Relaxed point defects in ZrSiO4 (I41/amd)

Each is one defect in a periodic cell, named by the atoms that it adds and removes. Nearby atoms may have rearranged, and its site needn't be the most stable one. Unless it was free, the lattice is the bulk crystal's, which may come from another functional.

One O vacancy (O63Si16Zr16, charge +2), loosely relaxed in r2SCAN:
95
Lattice="6.6236 -6.6236 5.9887 6.6236 6.6236 5.9887 -6.6236 -6.6236 5.9887" pbc="T T T"
O -1.197 -1.609 2.636
O 1.197 -1.612 2.637
Si -0.001 -1.669 3.741
Zr 3.314 1.632 3.739
O 3.289 -2.894 4.166
O 3.29 -0.455 4.17
O -0.002 -2.917 4.776
O -0.001 -0.503 4.874
Zr -0.003 -4.967 5.242
Si 3.291 -1.675 5.243
O -4.599 -5.02 5.71
O -2.116 -4.963 5.658
O 2.113 -4.963 5.657
O 4.597 -5.019 5.71
O 2.079 1.653 5.668
O 4.529 1.658 5.659
O 2.076 -1.677 6.332
O 4.527 -1.671 6.29
Si -3.334 -4.983 6.742
Si 3.332 -4.983 6.742
Zr 6.624 -1.58 6.693
Si 3.31 1.654 6.735
Zr -0.001 -1.676 6.79
Zr 6.623 4.814 6.76
O 6.623 0.462 7.108
O -0.001 -6.157 7.171
O 6.622 -3.761 7.221
O 0 -3.733 7.158
O 6.623 2.85 7.185
O -3.263 -6.214 7.798
O 3.261 -6.214 7.797
O -3.348 -3.76 7.814
O 3.345 -3.76 7.814
O 3.288 0.437 7.812
O 3.336 2.869 7.814
Zr -3.316 -8.289 8.24
Zr 3.314 -8.29 8.241
Si -0.001 -4.933 8.244
Zr 3.294 -1.655 8.232
Si 6.623 1.609 8.245
O 5.393 -1.496 8.579
O 7.852 -1.495 8.579
O -1.219 -8.26 8.673
O 1.217 -8.259 8.674
Si 6.623 -4.284 8.726
O -1.214 -1.595 8.72
O 1.211 -1.594 8.72
O 7.866 -5.151 9.26
O 5.379 -5.148 9.261
O -1.219 -4.942 9.31
O 1.217 -4.943 9.31
O 5.411 1.592 9.318
O 7.834 1.593 9.319
Si 6.623 -1.583 9.618
Si -0.001 -8.236 9.736
Zr 3.306 -4.992 9.731
Zr 3.318 1.638 9.727
Zr 9.928 1.638 9.725
Si -0.001 -1.574 9.805
O 6.624 -3.164 10.089
O 3.349 -2.882 10.141
O 9.896 -2.882 10.141
O 3.334 -9.517 10.154
O 3.334 -7.078 10.158
O 3.316 -0.439 10.174
O 9.931 -0.439 10.175
O -0.002 -9.452 10.809
O -0.002 -7.023 10.795
O -0.001 -2.845 10.83
O 6.623 -0.594 10.877
O -0.002 -0.385 10.959
Zr 0.001 -11.477 11.144
Si 3.331 -8.299 11.231
Zr 0 -4.955 11.207
Si 3.329 -1.674 11.231
Si 9.916 -1.674 11.231
Zr 6.623 -5.126 11.284
O 2.093 -4.965 11.649
O 4.544 -4.97 11.659
O 2.095 -8.294 12.278
O 4.545 -8.299 12.321
O 2.1 -1.669 12.307
O 4.566 -1.719 12.291
O 8.679 -1.719 12.292
O 11.145 -1.669 12.308
Si 3.312 -4.97 12.725
Zr 6.622 -1.583 12.825
O 6.623 -3.718 13.054
O 6.623 -6.173 13.18
O 3.333 -6.188 13.801
O 3.286 -3.753 13.803
Zr 3.326 -8.281 14.219
Si 6.623 -4.899 14.189
O 5.414 -4.891 15.278
O 7.832 -4.89 15.278

One O vacancy (O63Si16Zr16, charge -2, atomic moments summing to 1.3 μB), loosely relaxed in r2SCAN:
95
Lattice="6.6236 -6.6236 5.9887 6.6236 6.6236 5.9887 -6.6236 -6.6236 5.9887" pbc="T T T"
O -1.258 -1.658 2.752
O 1.256 -1.659 2.753
Zr 3.289 1.657 3.742
Si -0.001 -1.667 3.768
O 3.317 -2.875 4.17
O 3.326 -0.432 4.178
O -0.002 -2.887 4.84
O -0.001 -0.455 4.848
Zr 0 -4.973 5.234
Si 3.317 -1.656 5.239
O -4.488 -4.946 5.629
O 4.486 -4.945 5.63
O -2.072 -4.966 5.676
O 2.07 -4.967 5.676
O 4.514 1.649 5.656
O 2.082 1.666 5.67
O 2.094 -1.658 6.307
O 4.527 -1.669 6.32
Si -3.304 -4.96 6.734
Si 3.302 -4.96 6.734
Zr 0 -1.651 6.748
Zr 6.622 -1.715 6.743
Si 3.309 1.661 6.733
Zr 6.622 5.46 6.874
O 6.624 2.873 7.134
O -0.001 -6.19 7.152
O 6.624 -3.866 7.164
O 0 -3.748 7.184
O 6.623 0.4 7.192
O -3.302 -6.177 7.808
O 3.3 -6.177 7.808
O -3.31 -3.74 7.807
O 3.307 -3.739 7.807
O 3.316 0.435 7.798
O 3.307 2.88 7.804
Si 6.623 -5.27 8.123
Zr -3.324 -8.272 8.231
Zr 3.322 -8.272 8.228
Si -0.001 -4.981 8.247
Zr 3.306 -1.653 8.235
Si 6.623 1.676 8.208
O -1.221 -1.625 8.647
O 1.219 -1.624 8.648
O -1.22 -8.273 8.665
O 1.218 -8.273 8.666
O 5.401 -1.691 8.659
O 7.844 -1.69 8.659
O -1.239 -5.006 9.288
O 1.237 -5.006 9.288
O 5.409 -5.004 9.307
O 7.837 -5.004 9.307
O 5.407 1.664 9.307
O 7.839 1.664 9.307
Si -0.001 -8.256 9.746
Zr 3.333 -4.967 9.729
Si -0.001 -1.676 9.738
Si 6.622 -1.674 9.726
Zr 3.313 1.666 9.724
Zr 9.933 1.666 9.726
O 3.338 -0.431 10.146
O 9.908 -0.431 10.146
O 3.305 -9.498 10.159
O 3.296 -7.056 10.166
O 3.291 -2.862 10.166
O 9.953 -2.862 10.165
O -0.001 -2.964 10.664
O -0.001 -9.476 10.818
O -0.002 -7.046 10.821
O 6.622 -2.878 10.807
O -0.001 -0.429 10.772
O 6.622 -0.443 10.785
Zr -0.001 -11.607 11.242
Si 3.305 -8.279 11.228
Zr 6.624 -4.973 11.175
Si 3.307 -1.637 11.24
Si 9.938 -1.637 11.239
Zr -0.001 -4.911 11.262
O 2.108 -4.975 11.644
O 4.54 -4.958 11.658
O 2.094 -8.292 12.309
O 4.528 -8.281 12.297
O 4.549 -1.664 12.289
O 8.696 -1.664 12.289
O 2.121 -1.574 12.33
O 11.125 -1.575 12.329
Si 3.313 -4.963 12.721
Zr 6.624 -1.662 12.734
O 6.622 -6.185 13.14
O 6.623 -3.74 13.148
O 3.305 -6.189 13.787
O 3.315 -3.744 13.792
Zr 3.315 -8.277 14.225
Si 6.623 -4.966 14.212
O 5.386 -4.972 15.26
O 7.859 -4.972 15.26

One O vacancy (O63Si16Zr16, charge -4), loosely relaxed in r2SCAN:
95
Lattice="6.6236 -6.6236 5.9887 6.6236 6.6236 5.9887 -6.6236 -6.6236 5.9887" pbc="T T T"
O -1.29 -1.735 2.761
O 1.289 -1.735 2.761
Si -0.001 -1.62 3.729
Zr 3.26 1.661 3.74
O 3.319 -2.865 4.162
O 3.318 -0.428 4.184
O -0.001 -2.854 4.833
O -0.001 -0.443 4.851
Zr -0.001 -4.944 5.224
Si 3.316 -1.656 5.237
O -4.437 -4.889 5.588
O 4.435 -4.888 5.589
O -2.05 -4.962 5.69
O 2.048 -4.962 5.689
O 4.512 1.641 5.651
O 2.083 1.668 5.682
O 2.091 -1.658 6.303
O 4.515 -1.675 6.325
Si -3.303 -4.953 6.73
Si 3.3 -4.952 6.731
Zr 6.622 -1.793 6.75
Zr -0.001 -1.639 6.735
Si 3.315 1.657 6.732
Zr 6.623 5.581 6.908
O 6.624 2.819 7.114
O -0.001 -6.186 7.152
O 6.624 -3.841 7.219
O 0 -3.74 7.184
O 6.623 0.357 7.21
O -3.29 -6.17 7.805
O 3.289 -6.17 7.804
O -3.307 -3.733 7.807
O 3.304 -3.733 7.807
O 3.331 0.424 7.787
O 3.311 2.877 7.797
Si 6.623 -5.396 8.085
Zr -3.341 -8.27 8.222
Zr 3.339 -8.27 8.222
Si -0.001 -4.978 8.247
Zr 3.306 -1.651 8.239
Si 6.623 1.644 8.203
O -1.222 -1.621 8.642
O 1.22 -1.62 8.643
O -1.22 -8.275 8.666
O 1.219 -8.274 8.666
O 5.391 -1.693 8.682
O 7.853 -1.693 8.682
O -1.246 -5.009 9.275
O 1.245 -5.009 9.275
O 5.405 -4.975 9.335
O 7.841 -4.973 9.337
O 5.406 1.662 9.306
O 7.839 1.662 9.306
Zr 3.363 -4.962 9.728
Si -0.001 -1.684 9.739
Si 6.622 -1.662 9.734
Zr 3.297 1.678 9.723
Zr 9.949 1.678 9.723
Si -0.001 -8.261 9.752
O 3.342 -0.426 10.146
O 9.904 -0.426 10.147
O 3.303 -9.488 10.151
O 3.305 -7.052 10.173
O 3.282 -2.855 10.17
O 9.963 -2.855 10.169
O -0.001 -3.002 10.614
O -0.001 -9.47 10.822
O -0.002 -7.036 10.804
O 6.622 -2.854 10.826
O -0.001 -0.445 10.766
O 6.622 -0.426 10.785
Si 3.306 -8.279 11.226
Zr 6.623 -4.956 11.157
Si 3.306 -1.63 11.241
Si 9.94 -1.63 11.241
Zr -0.001 -4.924 11.261
Zr -0.001 -11.67 11.38
O 2.11 -4.982 11.639
O 4.539 -4.955 11.67
O 2.106 -8.299 12.313
O 4.53 -8.282 12.292
O 4.556 -1.662 12.281
O 8.689 -1.662 12.281
O 2.128 -1.569 12.33
O 11.117 -1.57 12.33
Si 3.308 -4.967 12.72
Zr 6.623 -1.658 12.742
O 6.623 -6.183 13.133
O 6.623 -3.736 13.158
O 3.291 -6.199 13.776
O 3.312 -3.747 13.785
Zr 3.315 -8.275 14.228
Si 6.623 -4.971 14.222
O 5.365 -4.991 15.231
O 7.881 -4.99 15.23

One O vacancy (O63Si16Zr16, charge -3, atomic moments summing to 0.6 μB), loosely relaxed in r2SCAN:
95
Lattice="6.6236 -6.6236 5.9887 6.6236 6.6236 5.9887 -6.6236 -6.6236 5.9887" pbc="T T T"
O -1.281 -1.711 2.759
O 1.279 -1.711 2.76
Si -0.001 -1.639 3.742
Zr 3.276 1.661 3.744
O 3.329 -2.875 4.173
O 3.323 -0.433 4.18
O -0.002 -2.868 4.837
O -0.001 -0.444 4.845
Zr -0.001 -4.955 5.227
Si 3.32 -1.656 5.239
O -4.472 -4.934 5.618
O 4.471 -4.933 5.619
O -2.066 -4.962 5.68
O 2.064 -4.963 5.68
O 4.512 1.642 5.654
O 2.082 1.667 5.679
O 2.095 -1.658 6.304
O 4.524 -1.669 6.326
Si -3.305 -4.956 6.734
Si 3.303 -4.956 6.734
Zr -0.001 -1.644 6.737
Si 3.312 1.658 6.733
Zr 6.622 -1.761 6.752
Zr 6.623 5.579 6.896
O -0.001 -6.187 7.146
O 6.624 2.827 7.118
O 6.623 -3.857 7.193
O 0 -3.745 7.181
O 6.623 0.361 7.211
O -3.306 -6.172 7.809
O 3.304 -6.172 7.809
O -3.307 -3.734 7.805
O 3.304 -3.734 7.805
O 3.324 0.43 7.795
O 3.31 2.876 7.802
Si 6.623 -5.33 8.118
Zr -3.337 -8.273 8.228
Zr 3.335 -8.273 8.227
Si -0.001 -4.981 8.246
Zr 3.304 -1.652 8.239
Si 6.623 1.65 8.206
O -1.223 -1.623 8.638
O 1.221 -1.623 8.639
O -1.22 -8.271 8.665
O 1.218 -8.27 8.666
O 5.395 -1.697 8.674
O 7.85 -1.697 8.674
O -1.245 -5.016 9.276
O 1.244 -5.016 9.276
O 5.402 -4.969 9.326
O 7.844 -4.968 9.326
O 5.406 1.66 9.308
O 7.84 1.66 9.309
Si -0.001 -8.253 9.749
Zr 3.346 -4.963 9.732
Si -0.001 -1.686 9.733
Si 6.622 -1.669 9.731
Zr 3.306 1.67 9.724
Zr 9.939 1.67 9.725
O 3.339 -0.427 10.146
O 9.907 -0.427 10.146
O 3.293 -9.499 10.162
O 3.3 -7.056 10.169
O 3.279 -2.856 10.17
O 9.966 -2.856 10.17
O -0.001 -2.999 10.615
O -0.001 -9.465 10.823
O -0.002 -7.039 10.815
O 6.622 -2.862 10.823
O -0.001 -0.439 10.757
O 6.622 -0.433 10.783
Si 3.302 -8.28 11.228
Zr 6.623 -4.96 11.165
Si 3.3 -1.63 11.242
Si 9.945 -1.631 11.242
Zr -0.001 -11.633 11.262
Zr -0.001 -4.916 11.264
O 2.111 -4.982 11.642
O 4.54 -4.956 11.667
O 2.097 -8.293 12.314
O 4.527 -8.281 12.294
O 4.548 -1.661 12.287
O 8.698 -1.662 12.287
O 2.117 -1.56 12.331
O 11.128 -1.561 12.33
Si 3.31 -4.966 12.722
Zr 6.623 -1.657 12.738
O 6.623 -6.184 13.132
O 6.623 -3.736 13.154
O 3.298 -6.194 13.784
O 3.312 -3.747 13.791
Zr 3.317 -8.276 14.228
Si 6.623 -4.97 14.211
O 5.375 -4.983 15.242
O 7.87 -4.983 15.242

One O vacancy (O63Si16Zr16, charge -1, atomic moments summing to 0.7 μB), loosely relaxed in r2SCAN:
95
Lattice="6.6236 -6.6236 5.9887 6.6236 6.6236 5.9887 -6.6236 -6.6236 5.9887" pbc="T T T"
O -1.233 -1.63 2.708
O 1.228 -1.625 2.707
Zr 3.289 1.661 3.737
Si -0.002 -1.655 3.763
O 3.301 -2.869 4.168
O 3.318 -0.431 4.174
O 0 -2.881 4.824
O -0.002 -0.447 4.845
Zr 0 -4.965 5.238
Si 3.309 -1.652 5.242
O -4.506 -4.954 5.652
O -2.078 -4.961 5.669
O 2.078 -4.962 5.67
O 4.505 -4.955 5.651
O 2.083 1.666 5.658
O 4.52 1.661 5.663
O 2.089 -1.653 6.318
O 4.528 -1.661 6.313
Si -3.302 -4.96 6.736
Si 3.302 -4.959 6.737
Zr 6.623 -1.68 6.739
Si 3.304 1.664 6.732
Zr -0.001 -1.638 6.757
Zr 6.623 5.093 6.782
O 6.622 -3.808 7.149
O 0 -6.175 7.167
O 0 -3.731 7.176
O 6.623 0.436 7.164
O 6.625 2.888 7.165
O -3.292 -6.179 7.809
O 3.292 -6.178 7.81
O -3.306 -3.739 7.808
O 3.306 -3.738 7.808
O 3.307 0.438 7.8
O 3.298 2.879 7.808
Si 6.622 -5.187 8.116
Zr -3.319 -8.273 8.221
Zr 3.316 -8.272 8.224
Si -0.001 -4.956 8.245
Zr 3.308 -1.651 8.238
Si 6.623 1.668 8.227
O 5.405 -1.66 8.65
O 7.84 -1.661 8.649
O -1.223 -8.267 8.667
O 1.22 -8.265 8.666
O -1.222 -1.616 8.68
O 1.219 -1.616 8.681
O -1.224 -4.956 9.311
O 1.223 -4.955 9.31
O 5.41 -5.023 9.283
O 7.836 -5.026 9.28
O 5.403 1.657 9.305
O 7.843 1.657 9.306
Si -0.001 -8.254 9.737
Zr 3.335 -4.962 9.726
Si 6.623 -1.661 9.724
Zr 3.309 1.665 9.728
Zr 9.936 1.664 9.726
Si -0.002 -1.625 9.759
O 3.319 -9.493 10.156
O 3.304 -7.054 10.163
O 3.325 -2.864 10.153
O 9.921 -2.865 10.154
O 3.337 -0.43 10.151
O 9.908 -0.43 10.151
O 0 -9.476 10.807
O -0.002 -7.039 10.81
O 6.623 -2.878 10.791
O -0.003 -2.85 10.81
O -0.003 -0.4 10.84
O 6.623 -0.438 10.794
Si 3.313 -8.276 11.23
Zr 6.621 -4.968 11.179
Zr -0.001 -4.924 11.248
Si 3.33 -1.646 11.231
Si 9.916 -1.646 11.23
Zr 0.001 -11.572 11.259
O 4.539 -4.957 11.648
O 2.102 -4.963 11.65
O 2.094 -8.286 12.302
O 4.532 -8.277 12.306
O 4.558 -1.654 12.294
O 8.689 -1.655 12.294
O 2.136 -1.628 12.315
O 11.109 -1.626 12.315
Si 3.317 -4.959 12.721
Zr 6.623 -1.657 12.732
O 6.624 -3.737 13.149
O 6.623 -6.176 13.151
O 3.313 -6.185 13.788
O 3.322 -3.744 13.797
Zr 3.313 -8.273 14.227
Si 6.622 -4.955 14.221
O 5.396 -4.959 15.286
O 7.848 -4.96 15.287

One O vacancy (O63Si16Zr16, charge +1, atomic moments summing to 0.5 μB), loosely relaxed in r2SCAN:
95
Lattice="6.6236 -6.6236 5.9887 6.6236 6.6236 5.9887 -6.6236 -6.6236 5.9887" pbc="T T T"
O -1.202 -1.609 2.644
O 1.201 -1.61 2.645
Si -0.001 -1.634 3.749
Zr 3.328 1.656 3.742
O 3.307 -2.879 4.168
O 3.307 -0.44 4.172
O -0.001 -2.871 4.797
O -0.001 -0.427 4.827
Zr -0.001 -4.96 5.243
Si 3.308 -1.661 5.246
O -4.568 -5.011 5.686
O -2.107 -4.958 5.659
O 2.106 -4.958 5.658
O 4.566 -5.011 5.684
O 2.094 1.661 5.663
O 4.539 1.656 5.665
O 2.089 -1.657 6.324
O 4.536 -1.668 6.309
Si -3.323 -4.971 6.738
Si 3.321 -4.971 6.737
Zr 6.623 -1.655 6.738
Si 3.316 1.657 6.735
Zr 6.624 4.845 6.75
Zr -0.002 -1.644 6.754
O -0.001 -6.17 7.149
O 6.623 -3.848 7.107
O 0 -3.729 7.166
O 6.623 0.419 7.156
O 6.622 2.846 7.162
O -3.312 -6.19 7.812
O 3.31 -6.19 7.811
O -3.316 -3.748 7.808
O 3.315 -3.749 7.808
O 3.316 0.438 7.81
O 3.326 2.877 7.81
Zr -3.299 -8.278 8.232
Zr 3.297 -8.277 8.237
Si -0.001 -4.956 8.229
Zr 3.307 -1.659 8.24
Si 6.623 1.622 8.242
Si 6.623 -4.978 8.256
O 5.409 -1.677 8.645
O 7.837 -1.677 8.645
O -1.219 -8.261 8.651
O 1.217 -8.26 8.65
O -1.218 -1.599 8.697
O 1.215 -1.599 8.697
O -1.219 -4.967 9.303
O 1.217 -4.967 9.302
O 5.393 -4.985 9.299
O 7.853 -4.985 9.3
O 5.404 1.645 9.306
O 7.841 1.646 9.306
Si -0.001 -8.249 9.717
Zr 3.296 -4.968 9.732
Si 6.623 -1.662 9.726
Zr 3.322 1.651 9.731
Zr 9.923 1.65 9.728
Si -0.001 -1.609 9.776
O 3.315 -9.504 10.157
O 3.315 -7.062 10.161
O 3.301 -2.875 10.158
O 9.944 -2.875 10.158
O 3.32 -0.435 10.158
O 9.926 -0.435 10.158
O -0.001 -9.475 10.784
O -0.001 -7.049 10.805
O -0.002 -2.864 10.814
O 6.623 -2.882 10.795
O 6.623 -0.436 10.792
O -0.002 -0.414 10.919
Zr 0 -11.52 11.134
Si 3.314 -8.284 11.233
Zr -0.001 -4.976 11.204
Zr 6.621 -4.962 11.237
Si 3.306 -1.655 11.231
Si 9.94 -1.655 11.23
O 2.083 -4.968 11.653
O 4.527 -4.962 11.653
O 2.086 -8.291 12.297
O 4.533 -8.28 12.312
O 4.526 -1.659 12.301
O 8.72 -1.66 12.302
O 2.079 -1.646 12.304
O 11.165 -1.646 12.306
Si 3.305 -4.966 12.724
Zr 6.621 -1.641 12.709
O 6.623 -6.17 13.143
O 6.624 -3.733 13.141
O 3.304 -6.186 13.798
O 3.296 -3.746 13.799
Zr 3.315 -8.281 14.228
Si 6.622 -4.95 14.204
O 5.404 -4.952 15.281
O 7.842 -4.952 15.281

One O vacancy (O63Si16Zr16, charge +2), loosely relaxed in HSE06:
95
Lattice="6.6236 -6.6236 5.9887 6.6236 6.6236 5.9887 -6.6236 -6.6236 5.9887" pbc="T T T"
O -1.194 -1.618 2.629
O 1.192 -1.619 2.63
Si -0.001 -1.672 3.739
Zr 3.314 1.636 3.741
O 3.29 -2.889 4.16
O 3.289 -0.457 4.164
O -0.001 -2.916 4.78
O 0 -0.507 4.874
Zr -0.001 -4.964 5.241
Si 3.292 -1.674 5.242
O -4.598 -5.012 5.701
O -2.12 -4.964 5.655
O 2.119 -4.964 5.655
O 4.596 -5.012 5.7
O 2.08 1.651 5.671
O 4.527 1.658 5.657
O 2.08 -1.676 6.336
O 4.524 -1.669 6.293
Si -3.338 -4.98 6.742
Si 3.337 -4.981 6.741
Zr 6.623 -1.585 6.695
Si 3.312 1.654 6.737
Zr -0.001 -1.679 6.79
Zr 6.623 4.8 6.756
O 6.622 0.46 7.109
O 0 -6.153 7.165
O 6.622 -3.757 7.225
O 0 -3.737 7.154
O 6.622 2.843 7.18
O -3.271 -6.208 7.803
O 3.27 -6.208 7.802
O -3.346 -3.76 7.817
O 3.343 -3.762 7.817
O 3.29 0.44 7.818
O 3.336 2.867 7.82
Zr -3.319 -8.286 8.237
Zr 3.317 -8.287 8.238
Si -0.001 -4.935 8.245
Zr 3.295 -1.656 8.233
Si 6.623 1.607 8.246
O 5.396 -1.509 8.574
O 7.85 -1.507 8.574
O -1.215 -8.258 8.668
O 1.213 -8.258 8.668
Si 6.623 -4.278 8.734
O -1.211 -1.597 8.714
O 1.208 -1.597 8.714
O 5.376 -5.125 9.281
O 7.869 -5.125 9.281
O -1.216 -4.945 9.314
O 1.214 -4.946 9.314
O 5.415 1.591 9.323
O 7.831 1.592 9.323
Si 6.623 -1.588 9.615
Si -0.001 -8.237 9.737
Zr 3.309 -4.988 9.731
Zr 3.319 1.639 9.728
Zr 9.926 1.639 9.726
Si -0.001 -1.576 9.802
O 3.333 -9.513 10.149
O 6.624 -3.168 10.087
O 3.347 -2.877 10.139
O 9.898 -2.877 10.139
O 3.334 -7.081 10.153
O 3.314 -0.44 10.169
O 9.931 -0.44 10.17
O -0.001 -9.452 10.811
O -0.002 -7.029 10.8
O -0.001 -2.845 10.832
O 6.623 -0.602 10.875
O -0.002 -0.39 10.961
Zr 0 -11.475 11.135
Si 3.33 -8.298 11.23
Zr -0.001 -4.961 11.204
Si 3.329 -1.671 11.232
Si 9.916 -1.672 11.232
Zr 6.622 -5.136 11.287
O 2.095 -4.965 11.646
O 4.542 -4.973 11.66
O 2.098 -8.292 12.281
O 4.542 -8.298 12.324
O 2.1 -1.669 12.309
O 4.562 -1.712 12.298
O 8.683 -1.713 12.298
O 11.145 -1.671 12.31
Si 3.31 -4.969 12.726
Zr 6.622 -1.58 12.827
O 6.623 -3.722 13.049
O 6.623 -6.173 13.173
O 3.332 -6.183 13.807
O 3.286 -3.756 13.809
Zr 3.326 -8.279 14.22
Si 6.622 -4.902 14.185
O 5.418 -4.893 15.279
O 7.827 -4.893 15.279

One O vacancy (O63Si16Zr16, charge +1, atomic moments summing to 0.5 μB), relaxed in HSE06:
95
Lattice="6.6236 -6.6236 5.9887 6.6236 6.6236 5.9887 -6.6236 -6.6236 5.9887" pbc="T T T"
O -1.201 -1.614 2.639
O 1.199 -1.614 2.639
Si -0.001 -1.634 3.745
Zr 3.326 1.655 3.744
O 3.309 -2.877 4.164
O 3.307 -0.442 4.167
O -0.001 -2.866 4.8
O -0.001 -0.429 4.828
Zr -0.001 -4.958 5.243
Si 3.308 -1.66 5.244
O -4.568 -5.007 5.678
O -2.112 -4.957 5.654
O 2.11 -4.958 5.654
O 4.566 -5.007 5.678
O 2.098 1.661 5.661
O 4.537 1.655 5.661
O 2.092 -1.657 6.327
O 4.534 -1.666 6.312
Si -3.326 -4.97 6.736
Si 3.325 -4.97 6.735
Zr 6.623 -1.65 6.739
Si 3.316 1.657 6.736
Zr -0.001 -1.645 6.753
Zr 6.623 4.839 6.753
O -0.001 -6.168 7.144
O 6.623 -3.849 7.104
O -0.001 -3.732 7.161
O 6.623 0.419 7.155
O 6.623 2.839 7.159
O -3.315 -6.185 7.814
O 3.313 -6.185 7.814
O -3.318 -3.752 7.812
O 3.316 -3.752 7.812
O 3.317 0.44 7.814
O 3.325 2.875 7.813
Zr -3.303 -8.276 8.234
Zr 3.301 -8.276 8.234
Si -0.001 -4.956 8.226
Zr 3.305 -1.658 8.241
Si 6.623 1.618 8.244
Si 6.623 -4.964 8.265
O -1.218 -8.262 8.645
O 1.216 -8.262 8.645
O 5.411 -1.678 8.642
O 7.834 -1.678 8.642
O -1.214 -1.605 8.694
O 1.211 -1.604 8.694
O -1.214 -4.966 9.307
O 1.212 -4.966 9.307
O 5.397 -4.976 9.31
O 7.849 -4.976 9.31
O 5.406 1.646 9.311
O 7.839 1.646 9.311
Si -0.001 -8.25 9.713
Zr 3.296 -4.968 9.733
Si 6.623 -1.661 9.727
Zr 3.323 1.65 9.727
Zr 9.923 1.65 9.727
Si -0.001 -1.607 9.778
O 3.313 -9.5 10.152
O 3.315 -7.066 10.155
O 3.3 -2.873 10.154
O 9.946 -2.873 10.154
O 3.318 -0.437 10.154
O 9.927 -0.438 10.154
O -0.001 -9.472 10.787
O -0.001 -7.055 10.807
O -0.001 -2.864 10.819
O 6.623 -2.878 10.8
O 6.623 -0.438 10.798
O -0.002 -0.417 10.926
Zr -0.001 -11.52 11.13
Si 3.314 -8.283 11.233
Zr 0 -4.986 11.207
Zr 6.623 -4.963 11.245
Si 3.304 -1.655 11.23
Si 9.941 -1.655 11.23
O 2.085 -4.968 11.65
O 4.524 -4.963 11.65
O 2.088 -8.29 12.301
O 4.529 -8.28 12.316
O 4.522 -1.658 12.305
O 8.724 -1.658 12.305
O 2.081 -1.649 12.308
O 11.164 -1.649 12.308
Si 3.306 -4.967 12.725
Zr 6.623 -1.641 12.709
O 6.623 -6.173 13.138
O 6.623 -3.733 13.135
O 3.305 -6.184 13.803
O 3.296 -3.748 13.802
Zr 3.316 -8.282 14.229
Si 6.623 -4.951 14.198
O 5.41 -4.95 15.282
O 7.836 -4.95 15.282

One O vacancy (O63Si16Zr16), relaxed in HSE06:
95
Lattice="6.6236 -6.6236 5.9887 6.6236 6.6236 5.9887 -6.6236 -6.6236 5.9887" pbc="T T T"
O -1.212 -1.639 2.66
O 1.211 -1.639 2.661
Si -0.001 -1.653 3.748
Zr 3.287 1.656 3.736
O 3.308 -2.873 4.166
O 3.31 -0.442 4.167
O -0.001 -2.876 4.813
O -0.001 -0.448 4.831
Zr -0.001 -4.964 5.243
Si 3.309 -1.657 5.245
O -4.537 -4.986 5.667
O -2.099 -4.959 5.659
O 2.097 -4.959 5.659
O 4.535 -4.986 5.666
O 2.09 1.662 5.652
O 4.527 1.661 5.66
O 2.092 -1.657 6.325
O 4.528 -1.661 6.318
Si -3.314 -4.966 6.738
Si 3.313 -4.966 6.738
Zr 6.623 -1.68 6.749
Si 3.307 1.66 6.731
Zr -0.001 -1.641 6.752
Zr 6.623 4.954 6.76
O 6.623 -3.814 7.141
O -0.001 -6.175 7.155
O -0.001 -3.736 7.167
O 6.623 0.438 7.154
O 6.623 2.878 7.161
O -3.304 -6.185 7.811
O 3.303 -6.185 7.81
O -3.312 -3.747 7.812
O 3.311 -3.747 7.812
O 3.308 0.443 7.809
O 3.311 2.878 7.809
Si 6.623 -5.165 8.126
Zr -3.304 -8.275 8.237
Zr 3.302 -8.275 8.238
Si -0.001 -4.959 8.238
Zr 3.309 -1.653 8.24
Si 6.623 1.65 8.233
O 5.406 -1.659 8.65
O 7.839 -1.659 8.65
O -1.218 -8.27 8.655
O 1.216 -8.269 8.655
O -1.216 -1.614 8.688
O 1.213 -1.614 8.687
O -1.219 -4.961 9.313
O 1.218 -4.961 9.312
O 5.414 -5.011 9.28
O 7.832 -5.011 9.28
O 5.405 1.656 9.308
O 7.84 1.656 9.308
Si -0.001 -8.26 9.73
Zr 3.334 -4.967 9.726
Si 6.622 -1.659 9.727
Zr 3.31 1.656 9.727
Zr 9.935 1.656 9.726
Si -0.001 -1.617 9.769
O 3.314 -9.497 10.155
O 3.312 -7.065 10.155
O 3.308 -2.867 10.154
O 9.937 -2.867 10.155
O 3.319 -0.433 10.155
O 9.926 -0.434 10.155
O -0.001 -9.48 10.803
O -0.001 -7.055 10.812
O 6.623 -2.873 10.801
O -0.001 -2.849 10.827
O 6.623 -0.439 10.802
O -0.002 -0.416 10.895
Zr 0 -11.547 11.217
Si 3.313 -8.28 11.233
Zr 0 -4.967 11.223
Zr 6.622 -4.967 11.18
Si 3.308 -1.65 11.231
Si 9.937 -1.65 11.231
O 2.095 -4.962 11.649
O 4.532 -4.962 11.641
O 2.093 -8.285 12.306
O 4.529 -8.28 12.314
O 4.525 -1.655 12.306
O 8.72 -1.655 12.306
O 2.089 -1.635 12.311
O 11.156 -1.635 12.311
Si 3.315 -4.963 12.72
Zr 6.622 -1.655 12.72
O 6.623 -6.176 13.139
O 6.623 -3.737 13.14
O 3.314 -6.181 13.798
O 3.311 -3.745 13.798
Zr 3.313 -8.277 14.227
Si 6.623 -4.957 14.209
O 5.406 -4.96 15.291
O 7.839 -4.96 15.291
